Relaxed surfaces of NaAlP2S6 (P-31c)

Miller indices refer to the conventional cell with roughly a = 6.1 Å, c = 13.4 Å. A slab's termination, or an adsorbate's site, needn't be the most stable one. Unless it was free, the lattice is the bulk crystal's, which may come from another functional.

A (0001) slab (2 Al, 2 Na, 4 P and 12 S atoms), relaxed in r2SCAN:
20
Lattice="6.1017 0 0 -3.0508 5.2842 0 0 0 24.8636" pbc="T T F"
S 4.248 0.197 7.41
S 1.097 1.507 7.41
S 3.807 3.581 7.41
P 3.051 1.761 7.94
Al 0 0 9.035
Na 0 3.523 9.035
P 3.051 1.761 10.13
S 1.853 0.197 10.66
S 5.005 1.507 10.66
S 2.295 3.581 10.66
S 0.756 1.703 14.204
S -1.954 3.778 14.204
S 1.198 5.087 14.204
P 0 3.523 14.734
Al 0 0 15.829
Na 3.051 1.761 15.829
P 0 3.523 16.924
S -0.756 1.703 17.454
S 1.954 3.778 17.454
S -1.198 5.087 17.454
